Relaxed structures: amorphous SiO2/HfO2 with an oxide layer of 75% Pa and 25% Ta

Each slab has the added oxide between SiO2 below and HfO2 above. Learned potentials melted, quenched and relaxed it. DFT then relaxed only its middle, for up to 12 steps.

A slab (Hf24O116Pa6Si24Ta2), relaxed in r2SCAN:
172
Lattice="10.5 0 0 0 10.5 0 0 0 30" pbc="T T F"
O 0.666 5.363 5.314
O 9.705 2.914 5.396
O 2.442 7.147 5.684
O 10.183 0.298 5.823
O 4.953 0.424 5.755
O 7.594 1.298 5.834
O 0.193 8.203 5.92
O 2.316 9.972 5.921
Si 10.303 4.247 6.129
Si 0.956 6.766 6.137
Si 9.18 1.547 6.173
O 4.221 5.457 6.162
O 5.508 2.968 6.29
Si 6.073 1.426 6.436
O 6.653 5.391 6.427
O 4.506 8.368 6.382
Si 0.749 9.684 6.386
Si 3.874 9.891 6.457
O 9.153 5.271 6.588
Si 3.725 6.947 6.62
Si 5.353 4.503 6.807
Si 7.882 5.614 7.433
O 0.578 3.699 7.451
O 0.909 6.389 7.736
O 9.308 1.839 7.771
O 6.154 0.969 8.002
O 0.769 9.697 8.019
O 3.804 10.355 8.021
O 7.91 7.113 8.083
O 3.369 6.848 8.216
O 5.13 4.514 8.428
Si 10.492 2.656 8.546
O 7.689 4.542 8.654
O 1.204 1.643 8.924
Si 2.011 6.292 8.922
Si 4.909 0.551 8.971
Si 1.094 0.024 9.402
O 2.338 4.868 9.618
Si 6.28 4.58 9.684
Si 7.915 7.153 9.721
O 4.316 1.802 9.777
O 9.809 3.257 9.904
O 1.541 7.348 10.069
O 5.325 9.968 10.071
O 9.453 7.057 10.228
O 6.801 6.094 10.323
O 7.483 8.61 10.253
O 0.104 9.594 10.355
O 2.344 0.195 10.455
O 6.999 3.279 10.472
Si 0.194 7.991 10.716
O 4.862 4.665 10.849
Si 3.226 4.423 10.909
Si 3.261 1.452 10.966
Si 8.56 3.252 10.952
Si 6.291 9.232 11.099
O 2.704 2.931 11.328
O 8.672 1.88 11.867
O 5.439 8.119 11.933
O 8.7 4.452 12.088
O 2.972 5.479 12.132
O 3.956 0.787 12.274
O 0.285 7.839 12.339
O 6.847 10.204 12.262
Pa 4.756 6.35 12.839
O 6.512 3.34 13.157
O 3.269 7.893 13.329
Pa 7.37 1.382 13.39
Si 7.746 4.396 13.413
O 7.201 5.846 13.871
Pa 3.783 9.963 13.912
O 1.654 9.794 14.022
Pa 0.968 7.907 14.307
O 5.738 0.789 14.566
O 8.46 3.515 14.624
O 4.164 5.428 14.589
O 3.236 1.209 14.917
O 0.25 5.991 14.968
O 5.601 7.651 15.049
O 9.307 8.644 15.098
O 8.629 0.852 15.256
O 2.081 4.259 15.762
O 2.581 7.775 15.806
Si 3.626 4.701 15.916
Pa 7.492 7.086 15.905
Ta 4.631 1.542 16.144
O 4.559 3.403 16.062
Si 8.929 9.936 16.064
Si 0.781 5.106 16.223
O 4.413 9.711 16.168
Pa 8.259 2.986 16.745
Ta 4.264 7.839 16.686
O 7.507 9.449 16.744
O 7.015 4.604 16.823
O 10.153 4.089 16.871
O 6.465 1.621 17.051
O 10.1 10.206 17.124
O 3.725 5.742 17.17
O 8.76 6.476 17.274
O 1.089 6.025 17.529
O 6.021 6.983 17.494
O 3.744 1.375 17.728
O 3.829 8.226 18.448
O 8.677 1.554 18.513
Hf 6.901 0.271 18.56
O 8.37 4.028 18.843
Hf 10.168 5.272 18.888
Hf 6.804 5.486 18.898
O 1.352 1.303 19.008
O 1.497 3.989 18.981
O 1.44 9.32 18.998
Hf 10.24 0.032 19.116
Hf 3.064 0.165 19.142
O 4.944 4.547 19.133
Hf 2.895 5.456 19.188
O 8.371 9.525 19.169
O 5.148 10.089 19.171
O 8.712 6.378 19.805
O 6.562 1.786 20.025
O 1.014 6.346 19.964
O 6.365 7.048 20.122
Hf 4.912 8.385 20.402
O 3.391 1.702 20.451
Hf 1.399 2.699 20.481
Hf 8.446 2.738 20.462
Hf 4.97 3.058 20.521
O 3.383 6.926 20.527
Hf 1.586 8.098 20.562
Hf 8.217 8.136 20.572
O 10.043 1.483 20.71
O 10.135 4.065 20.82
O 3.122 4.185 20.949
O 10.182 9.079 20.901
O 6.761 4.189 20.956
O 3.164 9.497 20.968
O 6.647 9.373 21.089
O 1.417 2.989 22.631
O 4.92 2.987 22.626
O 8.419 2.991 22.625
O 1.426 8.24 22.612
O 4.92 8.238 22.623
O 8.419 8.241 22.616
O 1.424 0.27 22.809
O 4.925 0.266 22.822
O 8.422 0.268 22.816
O 1.425 5.515 22.815
O 4.923 5.514 22.816
O 8.423 5.518 22.814
Hf 3.174 4.399 23.109
Hf 6.673 4.401 23.105
Hf 10.172 4.403 23.11
Hf 3.172 9.652 23.101
Hf 6.673 9.653 23.107
Hf 10.173 9.655 23.095
Hf 1.422 1.734 24.21
Hf 4.924 1.738 24.211
Hf 8.423 1.739 24.209
Hf 1.426 6.992 24.199
Hf 4.924 6.986 24.206
Hf 8.424 6.99 24.201
O 3.169 0.589 24.63
O 6.676 0.589 24.637
O 10.175 0.591 24.627
O 3.172 3.031 24.585
O 6.671 3.032 24.58
O 10.166 3.035 24.587
O 3.175 5.841 24.631
O 6.674 5.839 24.629
O 10.175 5.846 24.629
O 3.167 8.284 24.576
O 6.676 8.281 24.578
O 10.174 8.286 24.566

A slab (Hf24O116Pa6Si24Ta2), relaxed in r2SCAN:
172
Lattice="10.5 0 0 0 10.5 0 0 0 30" pbc="T T F"
O 9.567 7.525 5.199
O 6.724 8.22 5.178
O 1.742 6.793 5.655
O 4.538 7.1 5.699
Si 8.147 7.855 5.967
Si 5.357 8.448 6.116
Si 0.199 6.823 6.177
O 7.968 3.675 6.348
O 10.166 5.298 6.427
Si 3.17 6.574 6.427
O 4.016 9.436 6.458
O 6.979 1.038 6.64
O 5.403 3.307 6.628
O 3.407 5.007 6.679
O 8.493 9.266 6.749
O 7.877 6.436 6.812
Si 6.842 2.643 6.976
Si 8.683 5.002 7.033
O 6.141 8.973 7.473
Si 7.304 10.127 7.461
Si 4.506 4.257 7.594
O 0.11 7.643 7.579
O 3.148 7.397 7.832
Si 3.329 9.028 7.907
O 1.824 9.548 8.156
O 5.345 5.358 8.508
O 6.963 2.756 8.586
O 3.683 3.305 8.606
O 8.854 4.557 8.607
Si 0.592 8.653 8.743
O 7.638 0.006 8.987
O 9.391 1.949 9.233
O 4.172 9.455 9.222
O 10.077 9.801 9.227
Si 8.368 3.216 9.354
Si 9.056 0.426 9.662
Si 2.978 3.679 10.009
O 0.855 7.719 10.014
Si 4.907 5.773 10.053
O 3.362 5.252 10.229
O 5.122 7.343 10.331
O 1.365 3.476 10.352
Si 4.311 8.715 10.671
O 8.385 3.553 10.922
O 3.358 2.619 11.243
O 5.694 4.937 11.196
O 9.186 0.428 11.281
O 2.95 8.227 11.404
Si 1.375 7.958 11.515
O 8.457 6.149 11.659
O 4.934 9.786 11.695
Si 1.81 2.788 11.813
Si 8.581 4.59 12.139
O 0.703 9.32 12.13
Si 10.431 0.22 12.313
O 0.938 1.499 12.279
O 1.031 6.628 12.356
O 8.053 8.654 12.389
Si 5.949 5.126 12.804
O 1.923 4.01 12.9
O 10.004 4.49 12.911
Si 7.884 7.102 12.862
O 6.307 6.708 13.035
O 6.832 0.56 13.095
O 7.31 4.275 13.119
Si 0.903 5.267 13.238
Si 7.963 9.941 13.38
Ta 5.039 10.425 13.513
O 9.487 0.1 13.677
O 3.57 0.985 13.844
O 4.737 4.692 13.765
O 8.636 6.645 14.219
O 4.786 8.718 14.174
O 1.459 5.708 14.706
O 7.585 9.324 14.816
O 1.83 9.854 15.268
O 2.1 2.794 15.368
Pa 3.372 4.531 15.402
O 10.091 8.226 15.472
O 5.342 0.219 15.64
O 9.296 4.356 15.78
O 3.655 6.932 15.909
Pa 2.817 1.006 15.984
O 6.619 6.592 16.118
O 4.49 2.606 16.166
Pa 5.521 8.322 16.157
Pa 9.331 10.047 16.208
Pa 1.683 7.827 16.306
O 7.996 1.215 16.4
O 10.464 1.463 16.357
Pa 8.797 6.382 16.353
Ta 9.271 2.872 16.914
Hf 6.088 1.677 16.999
O 7.236 3.411 17.079
O 0.291 6.465 17.092
O 7.605 8.835 17.136
O 3.648 9.343 17.102
O 3.228 4.721 17.356
O 0.526 9.359 17.431
O 0.161 3.756 17.958
O 2.781 2.057 18.484
O 8.405 5.487 18.538
O 5.899 0.179 18.593
O 2.198 7.648 18.696
O 5.527 8.005 18.706
O 8.75 2.547 18.822
O 5.526 2.621 18.795
O 5.49 5.136 18.926
O 9.071 10.411 18.874
O 9.089 7.935 18.969
Hf 3.827 3.827 19.105
Hf 3.747 9.055 19.147
Hf 7.18 3.927 19.153
Hf 7.347 9.101 19.166
O 2.033 10.137 19.27
Hf 0.257 9.072 19.404
Si 0.466 3.858 19.523
O 1.918 4.593 19.606
Hf 2.255 1.29 20.318
O 0.467 2.389 20.271
Hf 8.925 6.457 20.333
Hf 5.603 1.299 20.43
Hf 9 1.271 20.399
Hf 2.174 6.482 20.411
Hf 5.538 6.512 20.393
O 10.218 4.822 20.616
O 7.228 7.673 20.63
O 7.252 2.465 20.725
O 0.383 7.426 20.657
O 3.808 7.669 20.663
O 3.872 2.464 20.757
O 4.015 10.379 20.759
O 7.307 10.405 20.834
O 3.88 5.17 20.854
O 7.259 5.157 20.872
O 0.135 10.412 20.926
O 2.028 1.013 22.528
O 5.54 1.014 22.525
O 9.033 1.02 22.525
O 2.037 6.263 22.52
O 5.532 6.265 22.523
O 9.032 6.268 22.52
O 2.034 3.733 22.716
O 5.533 3.735 22.713
O 9.033 3.74 22.72
O 2.031 8.986 22.717
O 5.532 8.987 22.722
O 9.032 8.991 22.716
Hf 0.284 4.852 23.003
Hf 3.783 4.851 23.003
Hf 7.282 4.854 23.003
Hf 0.282 10.105 23.009
Hf 3.782 10.1 23.008
Hf 7.282 10.106 23.01
Hf 2.032 2.266 24.111
Hf 5.534 2.268 24.107
Hf 9.033 2.267 24.112
Hf 2.031 7.513 24.106
Hf 5.532 7.514 24.109
Hf 9.031 7.518 24.105
O 0.28 0.972 24.486
O 3.785 0.971 24.477
O 7.287 0.973 24.485
O 0.284 3.415 24.535
O 3.784 3.413 24.533
O 7.28 3.416 24.532
O 0.285 6.221 24.474
O 3.783 6.219 24.478
O 7.282 6.222 24.477
O 0.28 8.663 24.533
O 3.779 8.661 24.536
O 7.283 8.664 24.535

A slab (Hf24O116Pa6Si24Ta2), relaxed in r2SCAN:
172
Lattice="10.5 0 0 0 10.5 0 0 0 30" pbc="T T F"
O 8.241 4.316 5.232
O 5.349 4.508 5.364
O 0.232 5.026 5.351
O 10.277 2.437 5.753
O 2.716 5.594 5.765
O 0.695 7.567 5.822
Si 9.689 3.949 5.937
Si 6.854 4.629 6.046
O 0.072 10.287 6
O 8.18 1.117 6.194
Si 1.188 6.043 6.169
O 2.595 9.152 6.18
Si 3.985 4.705 6.29
O 5.634 1.477 6.413
O 3.477 3.138 6.529
Si 0.996 9.025 6.488
Si 9.772 1.103 6.552
O 6.851 6.189 6.556
O 5.046 8.304 6.993
Si 7.044 1.832 7.108
Si 4.295 1.884 7.226
O 6.988 3.467 7.198
Si 3.743 9.258 7.33
O 3.729 0.395 7.543
O 4.532 5.652 7.54
Si 5.669 6.847 7.496
O 9.613 4.097 7.565
O 0.929 5.877 7.78
O 0.747 9.041 8.099
O 9.845 1.242 8.203
O 7.288 1.22 8.604
O 4.702 2.615 8.61
Si 10.188 5.199 8.603
O 3.22 8.6 8.723
O 8.946 6.193 8.887
O 6.398 7.083 8.921
Si 8.689 0.77 9.257
Si 1.733 8.959 9.383
O 8.957 9.676 9.377
Si 7.721 6.705 9.822
O 0.195 4.338 9.864
O 2.569 3.311 9.986
Si 4.121 2.863 10.107
O 2.149 10.258 10.248
O 0.628 8.121 10.295
Si 9.655 8.818 10.586
Si 1.117 3.289 10.671
O 8.678 1.389 10.758
O 0.608 1.776 10.844
O 4.878 4.142 10.82
O 8.398 7.789 10.85
O 4.171 1.435 10.883
O 7.157 5.617 10.918
Si 3.27 0.155 11.365
Si 5.686 5.278 11.643
O 4.194 9.324 11.572
Si 9.953 1.021 11.733
O 9.983 9.886 11.757
O 5.069 6.783 11.899
O 9.832 5.827 12.023
O 1.173 3.796 12.224
Si 4.376 8.104 12.637
O 2.498 0.583 12.728
O 6.332 4.704 13.007
Si 0.251 4.913 12.961
O 9.966 1.497 13.25
Hf 8.171 5.801 13.221
O 2.988 7.621 13.267
O 4.326 2.419 13.838
O 9.455 4.337 13.84
O 5.249 8.759 13.883
O 1.296 5.543 13.979
O 8.989 7.229 14.254
Pa 2.426 1.764 14.478
O 4.094 5.285 14.471
Ta 2.733 6.435 14.835
O 7.811 2.617 15.036
Hf 9.165 1.043 15.089
Pa 5.557 3.566 15.111
O 8.21 9.89 15.133
O 7.364 5.29 15.266
O 0.91 7.839 15.324
Si 4.694 9.283 15.339
O 3.478 10.44 15.356
O 0.852 0.465 15.596
Si 9.914 7.204 15.59
Ta 8.901 4.096 15.921
O 3.725 8.023 15.879
O 2.901 2.939 15.988
O 10.268 2.746 16.084
O 9.988 5.662 16.136
O 5.781 9.908 16.331
O 5.529 2.113 16.521
O 2.342 5.721 16.569
Pa 1.895 9.313 16.748
O 9.165 7.944 16.827
O 5.156 4.796 16.939
Hf 7.754 9.417 17.044
O 8.911 0.741 17.168
O 7.985 4.098 17.503
O 6.428 7.767 17.481
Hf 6.819 5.838 17.588
Hf 0.036 1.751 17.88
Pa 3.164 4.512 18.04
O 1.042 8.056 17.956
O 1.298 0.252 18.292
Pa 5.109 1.06 18.419
O 1.28 3.422 18.37
O 3.645 9.592 18.529
O 3.882 2.683 18.729
O 3.354 6.651 18.902
O 8.871 9.289 18.925
O 8.365 6.282 18.974
O 6.335 9.87 19.036
Hf 9.988 7.533 19.188
O 9.572 2.662 19.3
O 5.772 6.044 19.278
Hf 5.009 8 19.253
O 6.607 1.969 19.375
O 0.559 5.884 19.755
Hf 0.736 3.597 20.332
Pa 2.237 10.238 20.436
O 2.591 4.56 20.477
O 1.089 8.39 20.48
O 1.208 1.576 20.588
Hf 7.985 2.809 20.587
Hf 2.27 6.606 20.587
Hf 7.804 9.598 20.561
Hf 7.346 6.182 20.706
O 3.984 0.698 20.828
O 6.397 8.03 20.759
O 6.767 4.341 20.918
O 3.748 8.088 20.995
O 8.643 0.887 21.104
O 9.438 4.318 21.147
O 8.981 7.889 21.054
O 2.642 2.73 22.716
O 7.891 2.724 22.716
O 2.641 6.226 22.716
O 7.89 6.228 22.716
O 2.64 9.724 22.715
O 7.89 9.727 22.717
O 5.17 2.725 22.914
O 10.421 2.725 22.912
O 5.169 6.227 22.911
O 10.419 6.221 22.913
O 5.17 9.726 22.913
O 10.417 9.724 22.913
Hf 4.058 0.975 23.197
Hf 9.306 0.976 23.198
Hf 4.056 4.476 23.199
Hf 9.306 4.473 23.199
Hf 4.056 7.977 23.198
Hf 9.305 7.973 23.198
Hf 1.394 2.725 24.302
Hf 6.643 2.725 24.303
Hf 1.393 6.222 24.302
Hf 6.642 6.226 24.301
Hf 1.392 9.723 24.299
Hf 6.644 9.725 24.303
O 0.248 0.975 24.725
O 2.69 0.977 24.668
O 5.498 0.975 24.728
O 7.94 0.978 24.674
O 0.246 4.473 24.729
O 2.689 4.478 24.674
O 5.496 4.477 24.726
O 7.937 4.476 24.671
O 0.249 7.973 24.723
O 2.69 7.975 24.673
O 5.499 7.978 24.725
O 7.941 7.976 24.674

A slab (Hf24O116Pa6Si24Ta2), relaxed in r2SCAN:
172
Lattice="10.5 0 0 0 10.5 0 0 0 30" pbc="T T F"
O 6.974 1.133 5.346
O 4.211 0.313 5.527
O 9.504 0.503 5.536
O 8.792 3.213 5.536
O 1.548 0.157 5.57
Si 8.408 1.641 5.935
O 10.424 8.464 6.064
Si 5.689 0.572 6.197
Si 2.854 0.858 6.242
O 9.564 5.928 6.184
Si 0.152 10.073 6.23
O 3.076 2.492 6.317
Si 8.686 4.574 6.481
O 7.142 5.053 6.463
O 6.045 9.573 6.691
Si 9.586 7.378 6.961
O 4.683 4.481 7.08
O 8.088 7.968 7.06
O 5.433 1.809 7.233
Si 4.251 2.934 7.379
Si 5.97 5.375 7.526
O 8.391 1.663 7.569
O 5.741 6.997 7.606
Si 6.633 8.383 7.604
O 2.651 0.529 7.853
O 0.504 2.255 7.908
O 0.215 10.229 7.865
O 9.149 4.119 7.975
Si 9.465 2.589 8.371
Si 1.196 0.878 8.486
O 10.138 7.206 8.495
O 3.826 2.789 8.919
O 6.43 4.784 8.962
O 6.766 9.087 9.046
O 9.306 2.24 9.931
Si 0.158 6.967 9.992
O 1.06 0.836 10.083
O 0.925 5.553 10.211
O 1.242 8.101 10.399
Si 3.986 2.945 10.497
Si 6.295 4.696 10.594
Si 6.551 9.429 10.594
O 4.951 9.69 10.693
Si 0.047 1.821 10.902
O 5.509 3.305 10.879
O 3.12 4.208 11.026
O 9.431 7.05 11.034
O 7.281 0.232 11.206
O 3.594 1.536 11.151
O 0.844 3.157 11.182
Si 1.567 4.56 11.308
O 7.721 4.582 11.379
O 5.486 5.872 11.364
O 7.123 8.16 11.447
Si 3.997 0.066 11.653
O 3.221 6.993 11.785
Si 2.11 8.17 11.75
O 2.692 9.658 11.874
Si 8.574 7.872 12.122
O 9.994 1.206 12.257
Si 4.555 6.457 12.567
O 9.195 9.263 12.617
Si 7.907 4.045 12.901
O 1.344 5.046 12.855
O 4.707 0.261 13.091
Pa 8.182 0.545 13.132
O 7.039 2.653 13.098
O 1.187 7.934 13.072
O 9.442 3.764 13.261
O 5.151 7.756 13.35
O 8.484 7.031 13.521
O 4.28 5.345 13.769
O 1.407 2.446 13.98
O 7.15 4.927 14.067
Ta 0.557 4.061 14.285
O 6.897 9.96 14.402
Hf 5.649 3.408 14.558
Si 1.531 8.406 14.569
O 1.921 9.978 14.628
Pa 4.869 9.415 14.688
O 9.307 0.826 15.042
O 2.937 7.714 15.113
O 4.297 2.111 15.176
Hf 0.814 1.04 15.275
O 9.793 5.195 15.412
Pa 8.12 6.53 15.49
O 0.357 8.034 15.613
O 1.819 4.84 15.692
O 6.984 2.67 15.825
Hf 3.507 5.859 15.759
O 0.01 2.864 16.137
O 4.97 4.521 16.056
O 5.648 8.256 16.145
O 2.289 1.451 16.727
Si 3.903 1.651 16.686
O 4.623 0.165 16.763
O 7.141 5.486 16.786
Pa 8.411 1.877 17.101
O 0.394 10.435 17.12
Hf 0.194 4.77 17.357
O 9.447 6.584 17.434
O 7.338 0.12 17.679
O 4.205 6.228 17.657
Pa 0.778 8.355 17.771
O 4.176 2.772 17.854
O 1.54 6.345 17.934
O 9.046 3.74 18.025
Hf 5.876 9.366 17.978
Pa 5.603 4.478 18.204
O 7.021 7.805 18.337
O 2.921 8.687 18.402
Hf 1.135 1.286 18.519
O 6.698 2.576 18.558
O 1.285 3.448 18.58
O 9.483 8.608 18.74
O 9.673 1.505 18.967
Ta 8.356 6.713 19.172
O 2.882 1.1 19.488
O 6.978 5.413 19.494
Hf 3.093 6.699 19.463
O 5.132 10.274 19.633
O 3.814 4.826 19.745
O 9.815 5.404 19.686
O 0.965 10.085 19.77
Hf 9.764 3.428 20.104
Hf 6.463 1.369 20.184
Hf 2.968 3.061 20.151
Hf 3.09 9.604 20.227
O 1.575 7.673 20.436
Hf 9.507 9.651 20.431
O 7.847 0.011 20.505
O 4.298 7.848 20.524
O 4.766 2.392 20.739
O 8.455 7.754 20.736
O 1.05 2.514 20.763
O 8.094 2.62 20.767
O 2.904 3.802 22.345
O 6.415 3.799 22.348
O 9.912 3.801 22.348
O 2.908 9.049 22.34
O 6.416 9.049 22.342
O 9.91 9.05 22.341
O 2.906 1.272 22.54
O 6.412 1.272 22.538
O 9.909 1.273 22.543
O 2.91 6.521 22.541
O 6.408 6.52 22.537
O 9.907 6.52 22.541
Hf 1.158 2.388 22.832
Hf 4.659 2.386 22.824
Hf 8.16 2.39 22.83
Hf 1.158 7.635 22.823
Hf 4.66 7.636 22.825
Hf 8.159 7.638 22.823
Hf 2.907 5.05 23.932
Hf 6.408 5.052 23.931
Hf 9.908 5.051 23.934
Hf 2.908 10.297 23.927
Hf 6.411 10.301 23.927
Hf 9.908 10.298 23.928
O 4.659 0.945 24.35
O 1.16 3.754 24.308
O 4.655 3.755 24.296
O 8.164 3.755 24.307
O 1.161 9.001 24.297
O 4.66 9.004 24.296
O 8.162 9.004 24.298
O 1.157 0.943 24.358
O 8.158 0.947 24.357
O 1.157 6.197 24.355
O 4.66 6.197 24.358
O 8.155 6.199 24.355

A slab (Hf24O116Pa6Si24Ta2), relaxed in r2SCAN:
172
Lattice="10.5 0 0 0 10.5 0 0 0 30" pbc="T T F"
O 3.003 5.303 5.295
O 2.218 7.992 5.329
O 0.328 6.162 5.529
O 0.389 10.054 5.566
O 3.948 2.685 5.849
Si 1.937 6.441 5.833
O 3.007 0.001 5.858
O 8.006 0.011 5.987
Si 4.059 4.326 6.141
O 5.602 4.932 6.076
O 9.13 8.247 6.055
Si 1.809 9.397 6.091
O 8.254 5.712 6.293
Si 9.46 9.825 6.349
Si 9.542 6.713 6.407
Si 3.913 1.186 6.568
O 5.473 0.71 6.724
Si 6.841 5.403 7.073
Si 6.946 0.243 7.23
O 2.064 6.485 7.459
O 3.537 4.511 7.622
O 1.465 8.93 7.654
O 9.767 10.467 7.839
O 6.519 6.773 7.896
O 10.076 6.903 7.933
O 3.166 1.264 8.013
O 7.048 4.171 8.128
O 6.835 9.361 8.1
O 7.665 1.368 8.181
Si 1.074 7.456 8.294
Si 9.141 1.09 8.856
O 5.416 1.924 8.969
Si 6.793 7.977 8.955
O 10.055 2.446 9.091
Si 3.43 4.498 9.211
Si 6.223 3.321 9.286
Si 4.059 1.144 9.411
O 2.1 3.586 9.491
O 4.927 4.191 9.782
O 3.213 5.967 9.81
O 4.199 10.075 9.818
O 1.2 7.622 9.859
O 5.468 7.913 9.904
Si 0.597 3.271 10.06
O 7.974 7.985 10.108
O 8.545 0.599 10.293
O 10.425 4.715 10.389
O 7.289 2.966 10.464
Si 2.325 6.89 10.733
O 3.625 1.791 10.843
Si 4.606 8.883 10.84
Si 7.525 1.52 11.209
O 3.253 8.042 11.372
O 0.751 2.475 11.457
O 6.01 1.018 11.615
O 9.637 6.811 11.718
Si 8.462 7.914 11.693
Si 0.089 5.546 11.785
O 1.622 6.094 11.902
Si 4.633 1.75 12.142
O 5.119 9.083 12.354
O 8.98 9.286 12.435
O 8.342 1.553 12.574
O 5.053 3.239 12.644
O 7.357 7.317 12.738
O 10.471 4.568 13.049
Ta 0.881 2.845 13.331
O 2.571 3.736 13.258
O 0.731 0.809 13.436
O 3.79 1.108 13.383
O 4.393 5.644 13.565
Si 4.102 4.059 13.694
Pa 4.041 7.769 13.79
Pa 9.336 0.298 13.966
O 9.691 2.621 14.25
O 7.426 4.989 14.341
O 2.121 6.987 14.389
Ta 7.52 6.825 14.598
O 9.386 7.237 14.697
O 7.381 1.328 14.926
O 5.766 7.63 14.868
O 2.972 9.363 14.945
O 4.359 3.342 15.173
Hf 8.019 3.289 15.194
O 1.613 2.447 15.301
O 5.206 0.082 15.413
Pa 3.27 0.837 15.437
O 7.764 9.374 15.653
Si 6.748 0.142 15.85
Pa 0.728 7.419 15.814
O 0.285 9.695 15.858
O 9.617 1.413 16.329
O 9.268 4.213 16.477
O 7.568 6.664 16.643
O 6.742 3.539 16.732
O 4.472 5.787 16.665
O 1.164 5.335 16.86
Si 10.392 0.215 17.078
Pa 0.699 3.344 17.146
Hf 4.746 3.955 17.098
O 6.737 0.474 17.425
O 2.265 7.761 17.375
O 2.895 3.073 17.607
O 10.029 7.402 17.574
O 5.707 8.455 17.707
O 3.839 0.571 17.796
O 1.175 0.972 17.777
Hf 7.836 8.447 17.862
Hf 4.057 7.219 17.968
O 9.341 10.013 18.118
Pa 8.009 5.149 18.176
O 9.388 2.505 18.671
O 5.89 4.669 18.768
Hf 5.291 10.155 18.948
O 10.084 4.946 19.005
O 2.92 5.822 19.015
Hf 0.948 6.594 18.965
Hf 8.047 0.974 19.066
O 7.902 6.926 19.171
Hf 2.7 1.557 19.319
O 6.267 1.828 19.532
O 7.203 9.635 19.514
O 4.059 8.507 19.625
O 1.328 3.142 19.885
O 1.215 8.273 19.939
O 4.001 2.994 20.003
O 7.958 4.193 20.414
O 4.097 0.363 20.485
Hf 9.767 3.225 20.474
Hf 5.961 3.613 20.509
Hf 2.846 4.58 20.582
O 1.55 0.504 20.699
Hf 2.629 9.228 20.818
O 8.581 1.437 20.887
O 1.204 5.774 20.906
O 4.69 5.248 21.03
O 2.924 2.406 22.49
O 6.421 2.406 22.486
O 9.922 2.408 22.487
O 2.924 7.653 22.473
O 6.428 7.657 22.472
O 9.931 7.654 22.471
O 2.928 5.124 22.673
O 6.426 5.127 22.665
O 9.926 5.126 22.671
O 2.926 10.379 22.677
O 6.425 10.38 22.681
O 9.927 10.38 22.675
Hf 1.176 0.995 22.969
Hf 4.675 0.996 22.973
Hf 8.176 0.996 22.97
Hf 1.177 6.241 22.953
Hf 4.676 6.243 22.952
Hf 8.176 6.245 22.951
Hf 2.926 3.659 24.071
Hf 6.425 3.662 24.066
Hf 9.924 3.66 24.069
Hf 2.925 8.902 24.061
Hf 6.426 8.905 24.062
Hf 9.928 8.903 24.058
O 1.171 2.361 24.443
O 4.677 2.364 24.447
O 8.174 2.366 24.442
O 1.176 7.605 24.429
O 4.679 7.611 24.424
O 8.179 7.612 24.424
O 1.176 4.804 24.487
O 4.677 4.808 24.487
O 8.173 4.81 24.485
O 1.176 10.048 24.49
O 4.673 10.051 24.496
O 8.179 10.052 24.491
